Computed properties of Li2IrBr6 (R-3)

Li2IrBr6 was built from Li2IrCl6 (R-3; itself a constructed crystal) by replacing Cl by Br.

Structure relaxed by r2SCAN+D3(BJ) in the program VASP. Relaxed separately: optPBE-vdW (VASP).

Computing times, on virtual CPUs of a shared Intel Xeon server
Method | k-points | One run
r2SCAN+D3(BJ) (VASP) | 7×7×7 | not given
r2SCAN+D3(BJ) (GPAW) | 7×7×7 | 3.9 min on 8 CPUs
optPBE-vdW (VASP) | 7×7×7 | not given
One run is the wall time to compute the 9-atom cell from scratch, at fixed geometry with those k-points, plus any analysis of its bands, orbitals and charges, which differs between methods.

The formation energy's elemental references include the Br2 molecule. optPBE-vdW is a nonlocal van der Waals functional whose exchange was fitted to molecular dimers. The density of states is a broadened average over interpolated bands, and can be 20% or more from the value at the Fermi level itself.

The crystal is trigonal, R-3 (No. 148, hexagonal axes), with a = 6.495 Å, c = 17.776 Å. Its sites are Li 6c (0, 0, 0.3316); Br 18f (0.0035, 0.3139, 0.0809); Ir 3a (0, 0, 0).

Property | r2SCAN+D3(BJ) | optPBE-vdW
Formation energy (eV/atom) | −1.140 | n/a
Volume per atom (Å³) | 24.05 | 25.54
Density of states within 0.4 eV of E_F (states/eV per atom) | 0.65 | 0.71

It has no band gap in r2SCAN+D3(BJ), and the states at the Fermi level are mainly Ir d and Br p. The hybrid HSE06+D3(BJ) in the program VASP has no result, as it failed a test of convergence.